Relaxed structures: W2NiAl3

A uniaxial stress strained W2NiAl3 along [0001]. Positive strain is tensile. Indices refer to the conventional cell of the ordered crystal (R-3m). On the cubic axes of the simpler crystal in which Al and Ni aren't told apart, [0001] is of the type <111>. The atoms and the rest of the lattice relaxed, so that the only stress is the imposed one.

W2NiAl3 (R-3m), relaxed in OFR2 (VASP):
{"group": "R-3m", "cell": {"a": 4.977, "c": 11.324}, "sites": [["Al", "9d", 0, 0.5, 0.5], ["Ni", "3a", 0, 0, 0], ["W", "6c", 0, 0, 0.3786]]}

W2NiAl3 (R-3m), relaxed in rev-vdW-DF2 (CP2K):
{"group": "R-3m", "cell": {"a": 5.0, "c": 11.39}, "sites": [["Al", "9d", 0, 0.5, 0.5], ["Ni", "3a", 0, 0, 0], ["W", "6c", 0, 0, 0.3786]]}

W2NiAl3 (R-3m), -1.5% uniaxial strain along [0001], relaxed in r2SCAN (our DFT code):
{"group": "R-3m", "cell": {"a": 5.007, "c": 11.185}, "sites": [["Al", "9d", 0, 0.5, 0.5], ["Ni", "3a", 0, 0, 0], ["W", "6c", 0, 0, 0.3788]]}

W2NiAl3 (R-3m), -1.5% uniaxial strain along [0001], relaxed in PBEsol (our DFT code):
{"group": "R-3m", "cell": {"a": 4.999, "c": 11.157}, "sites": [["Al", "9d", 0, 0.5, 0.5], ["Ni", "3a", 0, 0, 0], ["W", "6c", 0, 0, 0.3785]]}

W2NiAl3 (R-3m), -1.5% uniaxial strain along [0001], relaxed in OFR2 (VASP):
{"group": "R-3m", "cell": {"a": 4.995, "c": 11.155}, "sites": [["Al", "9d", 0, 0.5, 0.5], ["Ni", "3a", 0, 0, 0], ["W", "6c", 0, 0, 0.3786]]}

W2NiAl3 (R-3m), -1.5% uniaxial strain along [0001], relaxed in HSE06 (our DFT code):
{"group": "R-3m", "cell": {"a": 5.008, "c": 11.145}, "sites": [["Al", "9d", 0, 0.5, 0.5], ["Ni", "3a", 0, 0, 0], ["W", "6c", 0, 0, 0.3801]]}

W2NiAl3 (R-3m), -3% uniaxial strain along [0001], relaxed in r2SCAN (our DFT code):
{"group": "R-3m", "cell": {"a": 5.026, "c": 11.014}, "sites": [["Al", "9d", 0, 0.5, 0.5], ["Ni", "3a", 0, 0, 0], ["W", "6c", 0, 0, 0.3787]]}

W2NiAl3 (R-3m), -3% uniaxial strain along [0001], relaxed in PBEsol (our DFT code):
{"group": "R-3m", "cell": {"a": 5.019, "c": 10.987}, "sites": [["Al", "9d", 0, 0.5, 0.5], ["Ni", "3a", 0, 0, 0], ["W", "6c", 0, 0, 0.3784]]}

W2NiAl3 (R-3m), -3% uniaxial strain along [0001], relaxed in OFR2 (VASP):
{"group": "R-3m", "cell": {"a": 5.014, "c": 10.985}, "sites": [["Al", "9d", 0, 0.5, 0.5], ["Ni", "3a", 0, 0, 0], ["W", "6c", 0, 0, 0.3785]]}

W2NiAl3 (R-3m), -3% uniaxial strain along [0001], relaxed in HSE06 (our DFT code):
{"group": "R-3m", "cell": {"a": 5.026, "c": 10.975}, "sites": [["Al", "9d", 0, 0.5, 0.5], ["Ni", "3a", 0, 0, 0], ["W", "6c", 0, 0, 0.3796]]}

W2NiAl3 (R-3m), -4.5% uniaxial strain along [0001], relaxed in r2SCAN (our DFT code):
{"group": "R-3m", "cell": {"a": 5.047, "c": 10.844}, "sites": [["Al", "9d", 0, 0.5, 0.5], ["Ni", "3a", 0, 0, 0], ["W", "6c", 0, 0, 0.3786]]}

W2NiAl3 (R-3m), -4.5% uniaxial strain along [0001], relaxed in PBEsol (our DFT code):
{"group": "R-3m", "cell": {"a": 5.04, "c": 10.817}, "sites": [["Al", "9d", 0, 0.5, 0.5], ["Ni", "3a", 0, 0, 0], ["W", "6c", 0, 0, 0.3783]]}

W2NiAl3 (R-3m), -4.5% uniaxial strain along [0001], relaxed in OFR2 (VASP):
{"group": "R-3m", "cell": {"a": 5.036, "c": 10.815}, "sites": [["Al", "9d", 0, 0.5, 0.5], ["Ni", "3a", 0, 0, 0], ["W", "6c", 0, 0, 0.3784]]}

W2NiAl3 (R-3m), -4.5% uniaxial strain along [0001], relaxed in HSE06 (our DFT code):
{"group": "R-3m", "cell": {"a": 5.045, "c": 10.805}, "sites": [["Al", "9d", 0, 0.5, 0.5], ["Ni", "3a", 0, 0, 0], ["W", "6c", 0, 0, 0.3792]]}

W2NiAl3 (R-3m), -4.5% uniaxial strain along [0001], relaxed in rev-vdW-DF2 (CP2K):
{"group": "R-3m", "cell": {"a": 5.06, "c": 10.878}, "sites": [["Al", "9d", 0, 0.5, 0.5], ["Ni", "3a", 0, 0, 0], ["W", "6c", 0, 0, 0.3783]]}

W2NiAl3 (R-3m), -4.5% uniaxial strain along [0001], other dimensions held, relaxed in r2SCAN (our DFT code):
{"group": "R-3m", "cell": {"a": 4.99, "c": 10.844}, "sites": [["Al", "9d", 0, 0.5, 0.5], ["Ni", "3a", 0, 0, 0], ["W", "6c", 0, 0, 0.3782]]}

W2NiAl3 (R-3m), -4.5% uniaxial strain along [0001], other dimensions held, relaxed in PBEsol (our DFT code):
{"group": "R-3m", "cell": {"a": 4.981, "c": 10.817}, "sites": [["Al", "9d", 0, 0.5, 0.5], ["Ni", "3a", 0, 0, 0], ["W", "6c", 0, 0, 0.378]]}

W2NiAl3 (R-3m), -4.5% uniaxial strain along [0001], other dimensions held, relaxed in OFR2 (VASP):
{"group": "R-3m", "cell": {"a": 4.977, "c": 10.815}, "sites": [["Al", "9d", 0, 0.5, 0.5], ["Ni", "3a", 0, 0, 0], ["W", "6c", 0, 0, 0.378]]}

W2NiAl3 (R-3m), -4.5% uniaxial strain along [0001], other dimensions held, relaxed in HSE06 (our DFT code):
{"group": "R-3m", "cell": {"a": 4.991, "c": 10.805}, "sites": [["Al", "9d", 0, 0.5, 0.5], ["Ni", "3a", 0, 0, 0], ["W", "6c", 0, 0, 0.379]]}
